Relaxed structures: Immm CsO(011) on P3221 SiO2(10-10)

5 cells of CsO(011) on 4 of SiO2(10-10), with [01-1] along [1-210]; the film is strained by +0.6% and −0.9% in the plane and +0.8% along its normal. The learned potential PET-MAD placed the film on the substrate, for up to three pairs of terminations. DFT then relaxed up to 6 Å on each side of the interface, with the rest of the substrate held and the rest of the film rigid, and the same atoms of each slab alone.

The interface (40 Cs, 160 O and 60 Si atoms), relaxed in r2SCAN+rVV10:
260
Lattice="-9.748 0 0 -4.874 -10.7655 0 0 0 56" pbc="T T F"
O -10.149 -6.26 7.112
O -5.275 -6.26 7.112
O -5.275 -0.878 7.112
O -0.401 -0.878 7.112
Si -9.779 -7.012 8.364
Si -4.905 -7.012 8.364
Si -9.779 -1.629 8.364
Si -4.905 -1.629 8.364
O -10.487 -8.347 8.905
O -5.613 -8.347 8.905
O -10.487 -2.964 8.905
O -5.613 -2.964 8.905
O -8.673 -6.57 9.459
O -3.799 -6.57 9.459
O -8.673 -1.187 9.459
O -3.799 -1.187 9.459
O -12.494 -9.588 10.049
O -7.62 -9.588 10.049
O -7.62 -4.205 10.049
O -2.746 -4.205 10.049
Si -11.027 -8.972 10.295
Si -6.153 -8.972 10.295
Si -11.027 -3.589 10.295
Si -6.153 -3.589 10.295
Si -8.588 -5.385 10.571
Si -3.714 -5.385 10.571
Si -8.588 -0.003 10.571
Si -3.714 -0.003 10.571
O -10.067 -10.167 10.802
O -5.193 -10.167 10.802
O -10.067 -4.784 10.802
O -5.193 -4.784 10.802
O -11.06 -7.793 11.398
O -6.186 -7.793 11.398
O -6.186 -2.411 11.398
O -1.312 -2.411 11.398
O -8.052 -6.005 11.954
O -3.178 -6.005 11.954
O -8.052 -0.623 11.954
O -3.178 -0.623 11.954
Si -12.003 -7.187 12.558
Si -7.129 -7.187 12.558
Si -7.129 -1.804 12.558
Si -2.255 -1.804 12.558
O -12.946 -8.37 13.122
O -8.072 -8.37 13.122
O -8.072 -2.987 13.122
O -3.198 -2.987 13.122
O -11.078 -6.573 13.723
O -6.204 -6.573 13.723
O -6.204 -1.19 13.723
O -1.33 -1.19 13.723
O -10.093 -9.575 14.291
O -5.219 -9.575 14.291
O -10.093 -4.193 14.291
O -5.219 -4.193 14.291
Si -13.49 -8.971 14.517
Si -8.616 -8.971 14.517
Si -8.616 -3.588 14.517
Si -3.742 -3.588 14.517
Si -11.053 -5.383 14.817
Si -6.179 -5.383 14.817
Si -6.179 0 14.817
Si -1.305 0 14.817
O -12.53 -10.161 15.043
O -7.656 -10.161 15.043
O -7.656 -4.779 15.043
O -2.782 -4.779 15.043
O -8.641 -7.781 15.611
O -3.767 -7.781 15.611
O -8.641 -2.398 15.611
O -3.767 -2.398 15.611
O -10.51 -5.987 16.209
O -5.636 -5.987 16.209
O -5.636 -0.604 16.209
O -0.762 -0.604 16.209
Si -9.575 -7.177 16.777
Si -4.701 -7.177 16.777
Si -9.575 -1.794 16.777
Si -4.701 -1.794 16.777
O -10.51 -8.367 17.346
O -5.636 -8.367 17.346
O -10.51 -2.984 17.346
O -5.636 -2.984 17.346
O -8.641 -6.573 17.944
O -3.767 -6.573 17.944
O -8.641 -1.19 17.944
O -3.767 -1.19 17.944
O -12.53 -9.575 18.512
O -7.656 -9.575 18.512
O -7.656 -4.193 18.512
O -2.782 -4.193 18.512
Si -11.053 -8.971 18.738
Si -6.179 -8.971 18.738
Si -11.053 -3.588 18.738
Si -6.179 -3.588 18.738
Si -8.616 -5.383 19.038
Si -3.742 -5.383 19.038
Si -8.616 0 19.038
Si -3.742 0 19.038
O -10.093 -10.161 19.264
O -5.219 -10.161 19.264
O -10.093 -4.779 19.264
O -5.219 -4.779 19.264
O -11.078 -7.781 19.832
O -6.204 -7.781 19.832
O -6.204 -2.398 19.832
O -1.33 -2.398 19.832
O -8.073 -5.987 20.43
O -3.199 -5.987 20.43
O -8.073 -0.604 20.43
O -3.199 -0.604 20.43
Si -12.012 -7.177 20.998
Si -7.138 -7.177 20.998
Si -7.138 -1.794 20.998
Si -2.264 -1.794 20.998
O -12.947 -8.367 21.567
O -8.073 -8.367 21.567
O -8.073 -2.984 21.567
O -3.199 -2.984 21.567
O -11.078 -6.573 22.165
O -6.204 -6.573 22.165
O -6.204 -1.19 22.165
O -1.33 -1.19 22.165
O -10.093 -9.575 22.733
O -5.219 -9.575 22.733
O -10.093 -4.193 22.733
O -5.219 -4.193 22.733
Si -13.49 -8.971 22.959
Si -8.616 -8.971 22.959
Si -8.616 -3.588 22.959
Si -3.742 -3.588 22.959
Si -6.18 -5.37 23.238
Si -11.05 -5.384 23.253
Si -6.197 -0.031 23.269
Si -1.292 -0.037 23.29
O -7.645 -10.154 23.494
O -12.52 -10.141 23.495
O -7.671 -4.8 23.475
O -2.768 -4.764 23.506
O -8.566 -7.798 24.049
O -3.782 -7.769 24.009
O -8.597 -2.337 24.024
O -3.775 -2.35 24.067
O -10.486 -6.068 24.616
O -5.528 -5.864 24.603
O -5.821 -0.816 24.634
O -0.869 -0.805 24.646
Si -9.33 -6.998 25.188
Si -4.572 -7.013 25.177
Si -9.41 -1.707 25.325
Si -4.571 -1.621 25.304
O -5.607 -7.989 25.931
O -10.058 -8.292 26.093
O -3.391 -6.398 26.066
O -8.229 -6.304 26.082
O -9.71 -3.063 26.145
O -3.995 -0.285 26.14
O -4.734 -2.755 26.416
O -8.795 -0.63 26.358
O -12.591 -9.209 26.767
Si -9.099 -9.655 26.865
O -11.123 -4.91 27.016
O -6.283 -4.664 27.017
O -7.677 -9.08 27.178
Si -2.689 -5.725 27.344
Si -11.335 -8.47 27.354
Si -6.248 -8.325 27.369
Si -7.502 -5.625 27.381
Si -10.018 -3.816 27.578
Si -13.518 -10.383 27.688
Si -5.095 -3.741 27.698
O -3.837 -4.837 28.047
O -10.219 -9.492 28.069
O -5.2 -9.341 28.055
O -11.729 -7.092 28.105
O -6.762 -6.936 28.139
O -8.716 -4.811 28.078
O -10.523 -2.912 28.725
O -5.486 -3.023 29.018
Cs -5.408 -0.827 30.718
Cs -9.933 -7.113 30.938
Cs -5.198 -5.057 31.039
Cs -5.096 -9.425 31.1
Cs -10.005 -2.87 31.294
O -8.188 -9.322 31.96
O -3.274 -7.223 32.056
O -8.152 -5.124 32.169
O -3.404 -2.904 32.18
O -8.167 -0.708 32.219
O -9.178 -9.292 32.995
O -4.231 -7.238 33.13
O -9.14 -5.18 33.216
O -4.333 -2.918 33.252
O -9.126 -0.668 33.286
Cs -2.454 -0.695 33.644
Cs -12.014 -9.32 33.718
Cs -7.179 -7.273 33.714
Cs -2.361 -5.081 33.703
Cs -7.232 -2.923 33.748
Cs -9.243 -9.371 36.227
Cs -4.369 -7.218 36.227
Cs -9.243 -5.065 36.227
Cs -4.369 -2.912 36.227
Cs -9.243 -0.759 36.227
O -12.235 -9.344 36.877
O -7.361 -7.191 36.877
O -2.487 -5.037 36.877
O -7.361 -2.884 36.877
O -2.487 -0.731 36.877
O -13.222 -9.352 38.014
O -8.348 -7.199 38.014
O -3.474 -5.046 38.014
O -8.348 -2.893 38.014
O -3.474 -0.74 38.014
Cs -6.461 -9.336 38.664
Cs -11.335 -7.183 38.664
Cs -6.461 -5.03 38.664
Cs -1.587 -2.877 38.664
Cs -6.461 -0.723 38.664
Cs -13.348 -9.371 41.123
Cs -8.474 -7.218 41.123
Cs -3.6 -5.065 41.123
Cs -8.474 -2.912 41.123
Cs -3.6 -0.759 41.123
O -6.592 -9.344 41.773
O -11.466 -7.191 41.773
O -6.592 -5.037 41.773
O -1.718 -2.884 41.773
O -6.592 -0.731 41.773
O -7.579 -9.352 42.911
O -12.453 -7.199 42.911
O -7.579 -5.046 42.911
O -2.705 -2.893 42.911
O -7.579 -0.74 42.911
Cs -10.566 -9.336 43.561
Cs -5.692 -7.183 43.561
Cs -10.566 -5.03 43.561
Cs -5.692 -2.877 43.561
Cs -0.818 -0.723 43.561
Cs -7.709 -9.362 46.039
Cs -12.583 -7.209 46.039
Cs -7.709 -5.056 46.039
Cs -2.835 -2.902 46.039
Cs -7.709 -0.749 46.039
O -10.671 -9.364 46.691
O -5.797 -7.211 46.691
O -10.671 -5.058 46.691
O -5.797 -2.905 46.691
O -0.923 -0.752 46.691
O -11.698 -9.36 47.791
O -6.824 -7.207 47.791
O -11.698 -5.054 47.791
O -6.824 -2.901 47.791
O -1.95 -0.747 47.791
Cs -4.98 -9.356 48.532
Cs -9.854 -7.203 48.532
Cs -4.98 -5.05 48.532
Cs -9.854 -2.897 48.532
Cs -4.98 -0.744 48.532

The strained slab of Immm CsO(011) alone (40 Cs and 40 O atoms), relaxed in r2SCAN+rVV10:
80
Lattice="-9.748 0 0 -4.874 -10.7655 0 0 0 30.72" pbc="T T F"
Cs -10.137 -7.168 6.75
Cs -5.268 -9.321 6.752
Cs -5.269 -5.013 6.751
Cs -10.14 -2.86 6.753
Cs -5.268 -0.708 6.753
O -8.264 -9.321 7.479
O -3.393 -7.168 7.476
O -8.264 -5.015 7.478
O -3.392 -2.862 7.479
O -8.263 -0.708 7.48
O -9.332 -9.321 8.527
O -4.459 -7.168 8.526
O -9.333 -5.016 8.526
O -4.459 -2.862 8.528
O -9.332 -0.709 8.529
Cs -12.283 -9.319 9.232
Cs -7.409 -7.169 9.234
Cs -2.535 -5.017 9.23
Cs -7.409 -2.863 9.233
Cs -2.535 -0.71 9.233
Cs -9.425 -9.33 11.696
Cs -4.551 -7.177 11.696
Cs -9.425 -5.024 11.696
Cs -4.551 -2.87 11.696
Cs -9.425 -0.717 11.696
O -12.418 -9.302 12.346
O -7.544 -7.149 12.346
O -2.67 -4.996 12.346
O -7.544 -2.843 12.346
O -2.67 -0.69 12.346
O -13.404 -9.31 13.484
O -8.53 -7.157 13.484
O -3.656 -5.004 13.484
O -8.53 -2.851 13.484
O -3.656 -0.698 13.484
Cs -6.643 -9.294 14.134
Cs -11.517 -7.141 14.134
Cs -6.643 -4.988 14.134
Cs -1.769 -2.835 14.134
Cs -6.643 -0.682 14.134
Cs -13.53 -9.33 16.592
Cs -8.656 -7.177 16.592
Cs -3.782 -5.024 16.592
Cs -8.656 -2.87 16.592
Cs -3.782 -0.717 16.592
O -6.775 -9.302 17.242
O -11.649 -7.149 17.242
O -6.775 -4.996 17.242
O -1.901 -2.843 17.242
O -6.775 -0.69 17.242
O -7.761 -9.31 18.38
O -12.635 -7.157 18.38
O -7.761 -5.004 18.38
O -2.887 -2.851 18.38
O -7.761 -0.698 18.38
Cs -10.748 -9.294 19.03
Cs -5.874 -7.141 19.03
Cs -10.748 -4.988 19.03
Cs -5.874 -2.835 19.03
Cs -1 -0.682 19.03
Cs -7.892 -9.32 21.508
Cs -12.766 -7.167 21.508
Cs -7.892 -5.014 21.508
Cs -3.018 -2.861 21.508
Cs -7.892 -0.708 21.508
O -10.853 -9.323 22.161
O -5.979 -7.17 22.161
O -10.853 -5.016 22.161
O -5.979 -2.863 22.161
O -1.105 -0.71 22.161
O -11.881 -9.318 23.26
O -7.007 -7.165 23.26
O -11.881 -5.012 23.26
O -7.007 -2.859 23.26
O -2.133 -0.706 23.26
Cs -5.163 -9.314 24.001
Cs -10.037 -7.161 24.001
Cs -5.163 -5.008 24.001
Cs -10.037 -2.855 24.001
Cs -5.163 -0.702 24.001

The interface (40 Cs, 160 O and 60 Si atoms), relaxed in r2SCAN+rVV10:
260
Lattice="-9.748 0 0 -4.874 -10.7655 0 0 0 56" pbc="T T F"
O -8.764 -6.82 7.524
O -3.89 -6.82 7.524
O -8.764 -1.437 7.524
O -3.89 -1.437 7.524
O -11.87 -10.005 7.762
O -6.995 -10.005 7.762
O -6.995 -4.622 7.762
O -2.122 -4.622 7.762
Si -8.28 -5.601 8.313
Si -3.406 -5.601 8.313
Si -8.28 -0.218 8.313
Si -3.406 -0.218 8.313
Si -10.784 -9.182 8.531
Si -5.91 -9.182 8.531
Si -10.784 -3.799 8.531
Si -5.91 -3.799 8.531
O -9.342 -9.734 8.62
O -4.468 -9.734 8.62
O -9.342 -4.351 8.62
O -4.468 -4.351 8.62
O -11.064 -7.964 9.475
O -6.19 -7.964 9.475
O -6.19 -2.581 9.475
O -1.316 -2.581 9.475
O -7.778 -5.902 9.877
O -2.904 -5.902 9.877
O -7.778 -0.52 9.877
O -2.904 -0.52 9.877
Si -11.986 -7.179 10.573
Si -7.112 -7.179 10.573
Si -7.112 -1.796 10.573
Si -2.238 -1.796 10.573
O -12.996 -8.296 11.148
O -8.122 -8.296 11.148
O -8.122 -2.913 11.148
O -3.248 -2.913 11.148
O -11.05 -6.605 11.759
O -6.176 -6.605 11.759
O -6.176 -1.223 11.759
O -1.302 -1.223 11.759
O -10.09 -9.585 12.282
O -5.216 -9.585 12.282
O -10.09 -4.202 12.282
O -5.216 -4.202 12.282
Si -13.493 -8.963 12.527
Si -8.619 -8.963 12.527
Si -8.619 -3.581 12.527
Si -3.745 -3.581 12.527
Si -11.053 -5.383 12.828
Si -6.179 -5.383 12.828
Si -6.179 0 12.828
Si -1.305 0 12.828
O -12.53 -10.161 13.054
O -7.656 -10.161 13.054
O -7.656 -4.779 13.054
O -2.782 -4.779 13.054
O -8.641 -7.781 13.622
O -3.767 -7.781 13.622
O -8.641 -2.398 13.622
O -3.767 -2.398 13.622
O -10.51 -5.987 14.22
O -5.636 -5.987 14.22
O -5.636 -0.604 14.22
O -0.762 -0.604 14.22
Si -9.575 -7.177 14.789
Si -4.701 -7.177 14.789
Si -9.575 -1.794 14.789
Si -4.701 -1.794 14.789
O -10.51 -8.367 15.357
O -5.636 -8.367 15.357
O -10.51 -2.984 15.357
O -5.636 -2.984 15.357
O -8.641 -6.573 15.955
O -3.767 -6.573 15.955
O -8.641 -1.19 15.955
O -3.767 -1.19 15.955
O -12.53 -9.575 16.523
O -7.656 -9.575 16.523
O -7.656 -4.193 16.523
O -2.782 -4.193 16.523
Si -11.053 -8.971 16.749
Si -6.179 -8.971 16.749
Si -11.053 -3.588 16.749
Si -6.179 -3.588 16.749
Si -8.616 -5.383 17.049
Si -3.742 -5.383 17.049
Si -8.616 0 17.049
Si -3.742 0 17.049
O -10.093 -10.161 17.275
O -5.219 -10.161 17.275
O -10.093 -4.779 17.275
O -5.219 -4.779 17.275
O -11.078 -7.781 17.843
O -6.204 -7.781 17.843
O -6.204 -2.398 17.843
O -1.33 -2.398 17.843
O -8.073 -5.987 18.441
O -3.199 -5.987 18.441
O -8.073 -0.604 18.441
O -3.199 -0.604 18.441
Si -12.012 -7.177 19.009
Si -7.138 -7.177 19.009
Si -7.138 -1.794 19.009
Si -2.264 -1.794 19.009
O -12.947 -8.367 19.578
O -8.073 -8.367 19.578
O -8.073 -2.984 19.578
O -3.199 -2.984 19.578
O -11.078 -6.573 20.176
O -6.204 -6.573 20.176
O -6.204 -1.19 20.176
O -1.33 -1.19 20.176
O -10.093 -9.575 20.744
O -5.219 -9.575 20.744
O -10.093 -4.193 20.744
O -5.219 -4.193 20.744
Si -13.49 -8.971 20.97
Si -8.616 -8.971 20.97
Si -8.616 -3.588 20.97
Si -3.742 -3.588 20.97
Si -11.053 -5.383 21.27
Si -6.179 -5.383 21.27
Si -6.179 0 21.27
Si -1.305 0 21.27
O -12.53 -10.161 21.496
O -7.656 -10.161 21.496
O -7.656 -4.779 21.496
O -2.782 -4.779 21.496
O -8.641 -7.781 22.064
O -3.767 -7.781 22.064
O -8.641 -2.398 22.064
O -3.767 -2.398 22.064
O -10.531 -6.005 22.662
O -5.635 -5.975 22.665
O -5.643 -0.614 22.664
O -0.766 -0.604 22.662
Si -9.597 -7.197 23.214
Si -4.706 -7.17 23.232
Si -9.617 -1.83 23.219
Si -4.659 -1.763 23.247
O -10.542 -3.058 23.704
O -10.501 -8.423 23.752
O -5.674 -8.343 23.797
O -5.563 -2.953 23.88
O -8.688 -6.601 24.405
O -3.808 -6.574 24.429
O -8.701 -1.232 24.414
O -3.703 -1.134 24.369
O -7.657 -4.203 24.819
O -12.528 -9.62 24.9
O -2.8 -4.233 24.927
O -7.676 -9.53 25.058
Si -11.038 -9.052 25.129
Si -6.197 -8.938 25.204
Si -6.199 -3.618 25.189
Si -11.1 -3.535 25.163
Si -8.658 -5.333 25.398
Si -3.756 -5.367 25.526
Si -8.648 -0.008 25.455
Si -3.694 -0.039 25.57
O -10.097 -10.218 25.71
O -5.192 -10.078 25.741
O -10.111 -4.735 25.693
O -5.29 -4.847 25.762
O -1.325 -2.268 26.125
O -11.123 -7.824 26.211
O -6.197 -7.718 26.292
O -6.384 -2.498 26.344
O -8.033 -5.858 26.81
O -3.259 -6.11 26.894
O -8.045 -0.536 26.873
O -3.195 -0.629 26.952
Si -12.15 -7.371 27.353
Si -6.775 -6.684 27.355
Si -2.299 -2.011 27.533
Si -7.083 -1.652 27.489
O -3.269 -3.252 27.699
O -12.289 -8.071 28.692
O -6.398 -6.623 28.822
O -6.935 -1.866 28.984
Cs -13.617 -10.429 30.471
Cs -8.613 -4.027 30.541
Cs -4.155 -2.01 30.474
Cs -8.714 -8.349 30.591
Cs -4.06 -6.138 30.576
O -10.602 -10.428 31.527
O -10.529 -6.189 31.451
O -10.534 -1.928 31.508
O -5.779 -8.391 31.582
O -5.861 -4.053 31.677
O -9.563 -6.19 32.535
O -9.598 -10.432 32.57
O -4.761 -8.401 32.608
O -9.553 -1.92 32.555
O -4.792 -4.05 32.659
Cs -6.677 -10.594 33.135
Cs -11.563 -8.283 33.117
Cs -11.541 -4.067 33.081
Cs -6.693 -6.251 33.239
Cs -6.678 -1.807 33.194
Cs -9.529 -10.513 35.66
Cs -4.655 -8.36 35.66
Cs -9.529 -6.207 35.66
Cs -4.655 -4.054 35.66
Cs -9.529 -1.901 35.66
O -6.537 -10.541 36.31
O -11.411 -8.388 36.31
O -6.537 -6.235 36.31
O -11.411 -4.082 36.31
O -6.537 -1.929 36.31
O -5.55 -10.532 37.449
O -10.424 -8.379 37.449
O -5.55 -6.226 37.449
O -10.424 -4.073 37.449
O -5.55 -1.92 37.449
Cs -12.312 -10.549 38.098
Cs -7.438 -8.396 38.098
Cs -12.312 -6.242 38.098
Cs -7.438 -4.089 38.098
Cs -2.564 -1.936 38.098
Cs -5.424 -10.513 40.557
Cs -10.298 -8.36 40.557
Cs -5.424 -6.207 40.557
Cs -10.298 -4.054 40.557
Cs -5.424 -1.901 40.557
O -12.18 -10.541 41.207
O -7.306 -8.388 41.207
O -12.18 -6.235 41.207
O -7.306 -4.082 41.207
O -2.432 -1.929 41.207
O -11.193 -10.532 42.345
O -6.319 -8.379 42.345
O -11.193 -6.226 42.345
O -6.319 -4.073 42.345
O -1.445 -1.92 42.345
Cs -8.207 -10.549 42.995
Cs -13.081 -8.396 42.995
Cs -8.207 -6.242 42.995
Cs -3.333 -4.089 42.995
Cs -8.207 -1.936 42.995
Cs -11.063 -10.523 45.473
Cs -6.189 -8.37 45.473
Cs -11.063 -6.216 45.473
Cs -6.189 -4.063 45.473
Cs -1.315 -1.91 45.473
O -8.102 -10.52 46.125
O -12.976 -8.367 46.125
O -8.102 -6.214 46.125
O -3.228 -4.061 46.125
O -8.102 -1.908 46.125
O -7.074 -10.525 47.225
O -11.948 -8.372 47.225
O -7.074 -6.218 47.225
O -2.2 -4.065 47.225
O -7.074 -1.912 47.225
Cs -13.792 -10.529 47.966
Cs -8.918 -8.376 47.966
Cs -4.044 -6.222 47.966
Cs -8.918 -4.069 47.966
Cs -4.044 -1.916 47.966
